Relaxed structures from a DFT study of TaF5 adsorbed on amorphous Al2O3 with 7.2 OH per nm²

They can include metastable forms and reference structures, such as a clean host or a free molecule. Learned potentials proposed many of the starting structures, and made any amorphous part.

A slab (Al36F5H14O61Ta), relaxed in r2SCAN+rVV10 with the first 52 atoms held:
117
Lattice="10.3634 0 0 -0.0736 10.699 0 0 0 33" pbc="T T F"
H 0.559 4.656 5
H 9.607 0.713 5.199
H 5.632 10.403 5.731
O 0.467 5.129 5.829
O 9.748 10.666 5.761
H 9.216 6.821 6.071
O 5.081 10.394 6.52
H 5.85 3.325 6.611
H 1.074 0.032 6.696
O 8.667 6.339 6.703
O 9.895 2.857 6.856
O 7.309 9.059 6.923
O 7.394 1.112 7.008
O 5.21 2.731 7.013
O 2.407 3.369 7.13
Al 9.449 4.684 7.081
Al 1.776 5.05 7.104
O 2.843 6.349 7.106
Al 8.641 10.293 7.097
O 1.708 0.529 7.281
Al 1.059 2.227 7.485
Al 5.694 1.061 7.626
O 7.882 4.029 7.639
O 9.609 8.793 7.656
Al 5.698 9.097 7.78
Al 8.473 2.212 7.85
Al 8.071 7.673 7.858
O 3.776 9.044 8.201
Al 3.864 3.176 8.336
O 0.419 4.942 8.326
O 9.387 0.712 8.424
Al 3.141 7.388 8.432
O 4.031 1.361 8.509
O 6.329 7.542 8.528
Al 2.936 10.63 8.5
O 5.972 10.427 8.972
Al 6.879 4.149 9.114
O 0.801 2.328 9.245
O 5.134 4.168 9.174
Al 10.305 8.272 9.16
O 1.593 7.613 9.329
O 9.011 7.104 9.36
O 7.605 2.534 9.503
O 2.728 4.054 9.619
Al 0.226 0.58 9.739
O 4.096 6.629 9.674
Al 0.954 4.024 9.782
O 1.936 10.629 9.955
O 7.274 5.504 10.122
Al 5.875 6.843 10.183
O 9.971 9.604 10.252
Al 4.009 4.947 10.604
Al 5.891 10.137 10.646
Al 8.888 5.938 10.724
O 10.037 4.537 10.936
Al 8.037 1.827 11.098
Al 1.995 7.259 11.071
O 9.74 1.299 11.204
O 6.372 8.459 11.192
O 4.387 10.547 11.506
O 6.872 0.597 11.571
O 2.48 5.634 11.564
O 5.229 5.976 11.609
O 0.265 7.409 11.639
Al 2.555 10.378 11.682
O 4.52 3.574 11.783
Al 10.098 9.12 11.897
O 2.756 8.513 12.051
O 2.293 1.436 12.318
O 7.729 3.094 12.304
O 0.906 10.21 12.507
O 8.589 5.882 12.553
Al 0.394 1.192 12.708
Al 3.526 2.535 12.782
Al 6.044 3.321 12.799
Al 9.63 4.328 12.806
Al 7.069 8.49 12.872
O 8.819 8.591 12.95
Al 5.35 0.216 13.06
Al 2.245 5.387 13.301
Al 5.142 6.133 13.312
O 0.099 2.845 13.351
Al 9.966 6.998 13.409
O 5.075 1.904 13.489
O 0.539 5.462 13.463
O 2.608 3.704 13.804
O 6.469 7.162 13.824
O 6.632 9.982 13.77
O 6.037 4.702 13.87
O 3.498 6.53 13.866
Al 2.859 8.317 13.927
O 3.887 9.988 13.905
O 9.478 0.722 13.967
H 1.696 3.34 13.967
O 1.015 7.989 14.135
Al 7.545 5.687 14.321
O 8.71 4.209 14.596
Al 9.206 2.403 14.669
Al 8.052 10.57 14.705
O 8.98 6.768 14.928
H 3.891 10.021 14.882
H 0.876 8.179 15.074
O 7.655 1.54 15.282
H 8.731 7.602 15.395
O 3.041 8.591 15.669
O 8.475 9.323 15.827
H 7.226 1.935 16.052
O 10.088 2.814 16.149
F 7.229 5.557 16.079
F 0.512 5.286 16.174
H 3.055 7.872 16.3
Ta 9.136 4.767 16.695
H 8.232 9.307 16.753
H 10.199 2.289 16.944
F 7.786 3.457 17.148
F 8.93 6.356 17.668
F 9.877 4.142 18.302

A slab (Al36F5H14O61Ta), relaxed in r2SCAN+rVV10 with the first 52 atoms held:
117
Lattice="10.3634 0 0 -0.0736 10.699 0 0 0 33" pbc="T T F"
H 0.559 4.656 5
H 9.607 0.713 5.199
H 5.632 10.403 5.731
O 0.467 5.129 5.829
O 9.748 10.666 5.761
H 9.216 6.821 6.071
O 5.081 10.394 6.52
H 5.85 3.325 6.611
H 1.074 0.032 6.696
O 8.667 6.339 6.703
O 9.895 2.857 6.856
O 7.309 9.059 6.923
O 7.394 1.112 7.008
O 5.21 2.731 7.013
O 2.407 3.369 7.13
Al 9.449 4.684 7.081
Al 1.776 5.05 7.104
O 2.843 6.349 7.106
Al 8.641 10.293 7.097
O 1.708 0.529 7.281
Al 1.059 2.227 7.485
Al 5.694 1.061 7.626
O 7.882 4.029 7.639
O 9.609 8.793 7.656
Al 5.698 9.097 7.78
Al 8.473 2.212 7.85
Al 8.071 7.673 7.858
O 3.776 9.044 8.201
Al 3.864 3.176 8.336
O 0.419 4.942 8.326
O 9.387 0.712 8.424
Al 3.141 7.388 8.432
O 4.031 1.361 8.509
O 6.329 7.542 8.528
Al 2.936 10.63 8.5
O 5.972 10.427 8.972
Al 6.879 4.149 9.114
O 0.801 2.328 9.245
O 5.134 4.168 9.174
Al 10.305 8.272 9.16
O 1.593 7.613 9.329
O 9.011 7.104 9.36
O 7.605 2.534 9.503
O 2.728 4.054 9.619
Al 0.226 0.58 9.739
O 4.096 6.629 9.674
Al 0.954 4.024 9.782
O 1.936 10.629 9.955
O 7.274 5.504 10.122
Al 5.875 6.843 10.183
O 9.971 9.604 10.252
Al 4.009 4.947 10.604
Al 5.883 10.122 10.639
Al 8.893 5.935 10.704
O 10.069 4.563 10.959
Al 8.019 1.809 11.095
Al 1.99 7.283 11.079
O 9.737 1.304 11.216
O 6.364 8.449 11.187
O 4.384 10.55 11.487
O 6.88 0.549 11.58
O 2.473 5.656 11.564
O 5.234 5.972 11.62
O 0.279 7.438 11.677
Al 2.551 10.406 11.682
O 4.491 3.599 11.804
Al 10.104 9.149 11.904
O 2.753 8.532 12.06
O 2.285 1.474 12.217
O 7.615 3.091 12.217
O 8.622 5.93 12.516
O 0.906 10.237 12.531
Al 0.413 1.222 12.738
Al 3.495 2.54 12.783
Al 6.003 3.345 12.803
Al 9.703 4.374 12.829
Al 7.064 8.515 12.862
O 8.813 8.623 12.948
Al 5.34 0.233 13.035
Al 2.254 5.415 13.295
Al 5.132 6.158 13.322
O 0.149 2.886 13.355
O 5.051 1.914 13.495
Al 9.95 7.065 13.469
O 0.555 5.533 13.566
O 2.592 3.733 13.78
O 6.491 7.155 13.796
O 6.591 9.981 13.783
O 9.409 0.808 13.949
H 1.673 3.35 13.905
O 6.033 4.728 13.927
O 3.491 6.568 13.88
Al 2.842 8.367 13.934
O 3.839 10.041 13.877
Al 7.639 5.653 14.104
O 0.979 8.068 14.181
O 8.637 4.18 14.386
Al 9.142 2.49 14.635
Al 8.01 10.617 14.681
H 3.793 10.181 14.84
O 8.846 6.774 14.944
F 1.804 1.239 14.957
H 0.831 8.434 15.062
O 7.608 1.588 15.284
H 8.55 7.624 15.345
O 3.028 8.648 15.672
O 8.363 9.368 15.825
H 6.914 1.885 15.874
O 10.134 2.585 16.181
H 2.996 7.94 16.313
H 10.17 3.506 16.47
H 9.034 9.583 16.48
F 2.239 3.262 16.724
Ta 1.481 1.537 16.842
F 0.311 10.684 16.792
F 3.102 0.731 17.265
F 0.954 1.849 18.608

A slab (Al36F5H14O61Ta), relaxed in r2SCAN+rVV10 with the first 52 atoms held:
117
Lattice="10.3634 0 0 -0.0736 10.699 0 0 0 33" pbc="T T F"
H 0.559 4.656 5
H 9.607 0.713 5.199
H 5.632 10.403 5.731
O 0.467 5.129 5.829
O 9.748 10.666 5.761
H 9.216 6.821 6.071
O 5.081 10.394 6.52
H 5.85 3.325 6.611
H 1.074 0.032 6.696
O 8.667 6.339 6.703
O 9.895 2.857 6.856
O 7.309 9.059 6.923
O 7.394 1.112 7.008
O 5.21 2.731 7.013
O 2.407 3.369 7.13
Al 9.449 4.684 7.081
Al 1.776 5.05 7.104
O 2.843 6.349 7.106
Al 8.641 10.293 7.097
O 1.708 0.529 7.281
Al 1.059 2.227 7.485
Al 5.694 1.061 7.626
O 7.882 4.029 7.639
O 9.609 8.793 7.656
Al 5.698 9.097 7.78
Al 8.473 2.212 7.85
Al 8.071 7.673 7.858
O 3.776 9.044 8.201
Al 3.864 3.176 8.336
O 0.419 4.942 8.326
O 9.387 0.712 8.424
Al 3.141 7.388 8.432
O 4.031 1.361 8.509
O 6.329 7.542 8.528
Al 2.936 10.63 8.5
O 5.972 10.427 8.972
Al 6.879 4.149 9.114
O 0.801 2.328 9.245
O 5.134 4.168 9.174
Al 10.305 8.272 9.16
O 1.593 7.613 9.329
O 9.011 7.104 9.36
O 7.605 2.534 9.503
O 2.728 4.054 9.619
Al 0.226 0.58 9.739
O 4.096 6.629 9.674
Al 0.954 4.024 9.782
O 1.936 10.629 9.955
O 7.274 5.504 10.122
Al 5.875 6.843 10.183
O 9.971 9.604 10.252
Al 4.009 4.947 10.604
Al 5.883 10.122 10.639
Al 8.894 5.935 10.705
O 10.068 4.562 10.959
Al 8.018 1.809 11.094
Al 1.989 7.283 11.079
O 9.737 1.304 11.216
O 6.364 8.449 11.187
O 4.384 10.549 11.488
O 6.881 0.549 11.58
O 2.472 5.656 11.564
O 5.234 5.971 11.62
O 0.279 7.437 11.677
Al 2.551 10.406 11.683
O 4.49 3.599 11.805
Al 10.103 9.148 11.904
O 2.752 8.532 12.061
O 2.285 1.473 12.218
O 7.615 3.091 12.216
O 8.621 5.93 12.516
O 0.905 10.237 12.531
Al 0.412 1.222 12.737
Al 3.494 2.54 12.785
Al 6.002 3.345 12.803
Al 9.702 4.373 12.828
Al 7.064 8.515 12.863
O 8.813 8.622 12.949
Al 5.339 0.233 13.036
Al 2.254 5.415 13.295
Al 5.131 6.158 13.322
O 0.15 2.886 13.356
O 5.052 1.914 13.496
Al 9.949 7.064 13.469
O 0.555 5.533 13.566
O 2.591 3.733 13.781
O 6.491 7.155 13.796
O 6.592 9.982 13.784
O 9.408 0.809 13.95
H 1.671 3.349 13.903
O 6.033 4.728 13.927
O 3.491 6.567 13.879
Al 2.842 8.367 13.936
O 3.837 10.042 13.878
Al 7.639 5.652 14.104
O 0.978 8.066 14.181
O 8.636 4.179 14.386
Al 9.143 2.49 14.639
Al 8.01 10.617 14.683
H 3.786 10.19 14.84
O 8.846 6.772 14.945
F 1.814 1.244 14.961
H 0.826 8.438 15.061
O 7.611 1.587 15.291
H 8.55 7.621 15.348
O 3.03 8.646 15.674
O 8.364 9.368 15.825
H 6.922 1.884 15.887
O 10.141 2.595 16.18
H 2.983 7.94 16.316
H 10.189 3.521 16.449
H 9.038 9.581 16.477
F 2.241 3.271 16.729
Ta 1.484 1.545 16.846
F 0.309 10.696 16.793
F 3.106 0.738 17.267
F 0.961 1.851 18.613

A slab (Al36F5H14O61Ta), relaxed in r2SCAN+rVV10 with the first 52 atoms held:
117
Lattice="10.3634 0 0 -0.0736 10.699 0 0 0 33" pbc="T T F"
H 0.559 4.656 5
H 9.607 0.713 5.199
H 5.632 10.403 5.731
O 0.467 5.129 5.829
O 9.748 10.666 5.761
H 9.216 6.821 6.071
O 5.081 10.394 6.52
H 5.85 3.325 6.611
H 1.074 0.032 6.696
O 8.667 6.339 6.703
O 9.895 2.857 6.856
O 7.309 9.059 6.923
O 7.394 1.112 7.008
O 5.21 2.731 7.013
O 2.407 3.369 7.13
Al 9.449 4.684 7.081
Al 1.776 5.05 7.104
O 2.843 6.349 7.106
Al 8.641 10.293 7.097
O 1.708 0.529 7.281
Al 1.059 2.227 7.485
Al 5.694 1.061 7.626
O 7.882 4.029 7.639
O 9.609 8.793 7.656
Al 5.698 9.097 7.78
Al 8.473 2.212 7.85
Al 8.071 7.673 7.858
O 3.776 9.044 8.201
Al 3.864 3.176 8.336
O 0.419 4.942 8.326
O 9.387 0.712 8.424
Al 3.141 7.388 8.432
O 4.031 1.361 8.509
O 6.329 7.542 8.528
Al 2.936 10.63 8.5
O 5.972 10.427 8.972
Al 6.879 4.149 9.114
O 0.801 2.328 9.245
O 5.134 4.168 9.174
Al 10.305 8.272 9.16
O 1.593 7.613 9.329
O 9.011 7.104 9.36
O 7.605 2.534 9.503
O 2.728 4.054 9.619
Al 0.226 0.58 9.739
O 4.096 6.629 9.674
Al 0.954 4.024 9.782
O 1.936 10.629 9.955
O 7.274 5.504 10.122
Al 5.875 6.843 10.183
O 9.971 9.604 10.252
Al 4.009 4.947 10.604
Al 5.884 10.113 10.636
Al 8.892 5.93 10.702
O 10.062 4.548 10.956
Al 8.018 1.818 11.094
Al 1.992 7.263 11.075
O 9.748 1.323 11.226
O 6.378 8.451 11.197
O 4.385 10.539 11.491
O 6.876 0.555 11.573
O 2.493 5.658 11.585
O 5.232 5.98 11.625
O 0.281 7.423 11.662
Al 2.552 10.418 11.668
O 4.514 3.569 11.775
Al 10.105 9.126 11.894
O 2.732 8.549 12.035
O 7.625 3.12 12.181
O 2.318 1.429 12.327
O 8.621 5.924 12.511
O 0.89 10.224 12.531
Al 0.407 1.2 12.744
Al 3.497 2.59 12.85
Al 6.01 3.334 12.79
Al 9.69 4.364 12.82
Al 7.081 8.512 12.881
O 8.832 8.604 12.949
Al 5.392 0.235 13.008
O 0.32 2.92 13.35
Al 2.28 5.37 13.333
Al 5.137 6.156 13.331
O 5.073 1.895 13.493
O 0.559 5.523 13.539
Al 9.964 7.045 13.454
H 1.253 3.253 13.675
O 2.65 3.759 13.812
O 6.5 7.152 13.811
O 6.655 10.005 13.781
O 6.049 4.724 13.918
O 3.499 6.622 13.895
Al 2.843 8.354 13.865
O 4.017 9.826 13.915
O 9.407 0.927 13.952
Al 7.652 5.63 14.099
O 1.006 8.055 14.185
O 8.665 4.138 14.343
Al 8.046 10.669 14.69
Al 9.164 2.518 14.894
O 8.865 6.752 14.935
H 4.149 10.068 14.854
H 0.794 8.319 15.093
H 8.563 7.597 15.336
F 2.037 0.382 15.36
O 7.588 1.582 15.355
F 2.87 8.567 15.707
O 8.417 9.405 15.809
H 6.951 1.796 16.038
O 10.092 2.448 16.326
H 9.147 9.523 16.426
H 0.302 3.146 16.634
O 4.257 10.629 16.598
F 0.711 9.295 16.896
H 4.962 10.126 17.02
Ta 2.4 10.202 16.985
F 2.018 0.897 18.099
F 2.963 9.048 18.349
